Tetragonal Cs4Li4Te3Se from first principles

Cs4Li4Te3Se was modelled from CsNaPo (P4/nmm; itself a constructed crystal) by replacing 75% of the Po by Te in an ordered pattern, then replacing Na by Li, then replacing Po by Se.

Method
The geometry is from r2SCAN (our DFT code, 600 eV cutoff) under symmetry constraints. Single-point runs followed with the hybrid HSE06 (VASP). Values from PBEsol (our DFT code) follow a separate relaxation.

Computing times, on virtual CPUs of a shared AMD EPYC server
Method | k-points | One run
r2SCAN (our DFT code) | 4×4×4 | 2 min on 1 CPU
PBEsol (our DFT code) | 4×4×4 | 98 s on 1 CPU
r2SCAN+D3(BJ) (our DFT code) | 4×4×4 | 71 s on 1 CPU
rMGGAC (VASP) | 4×4×4 | not given
DD-r2SCANH (VASP) | 2×2×2 | not given
HSE06 (VASP) | 2×2×2 | not given
One run is the wall time to compute the 12-atom cell from scratch, at fixed geometry with those k-points, plus any analysis of its bands, orbitals and charges, which differs between methods. One run of DD-r2SCANH (VASP) leaves out the run for its permittivity.

Spin-orbit coupling is left out of the properties listed below, though the crystal holds Te.

Properties
Band gap (eV): r2SCAN gives 2.69, HSE06 gives 3.06, PBEsol gives 2.25
Formation energy (eV/atom): r2SCAN gives −1.288, PBEsol gives −1.110
Volume per atom (Å³): r2SCAN gives 34.05, PBEsol gives 32.41
Mean static permittivity: r2SCAN gives 8.7, PBEsol gives 9.2
Bulk modulus (GPa): PBEsol gives 17

In r2SCAN the gap is nearly direct; the valence edge is mainly Te p; the conduction edge is mainly Cs d. The hybrid DD-r2SCANH in the program VASP disagrees on the band gap, giving 3.94 eV.

Stability
At 0 K, r2SCAN finds no imaginary vibration at the zone centre.

Structure
The crystal is tetragonal (I4mm). Its primitive cell in POSCAR format:
Cs4Li4Te3Se
1.0
-4.9789 4.9789 0
-4.9789 -4.9789 0
4.9789 0 8.2407
Li Cs Te Se
4 4 3 1
Direct
0.9903 0.0151 0.0054
0.5151 0.4903 0.0054
0.9903 0.4903 0.0054
0.5151 0.0151 0.0054
0.9184 0.9184 0.3367
0.4184 0.4184 0.3367
0.5774 0.0774 0.6548
0.0783 0.5783 0.6566
0.1638 0.1638 0.8276
0.6638 0.6638 0.8276
0.3372 0.8372 0.1744
0.8319 0.3319 0.1638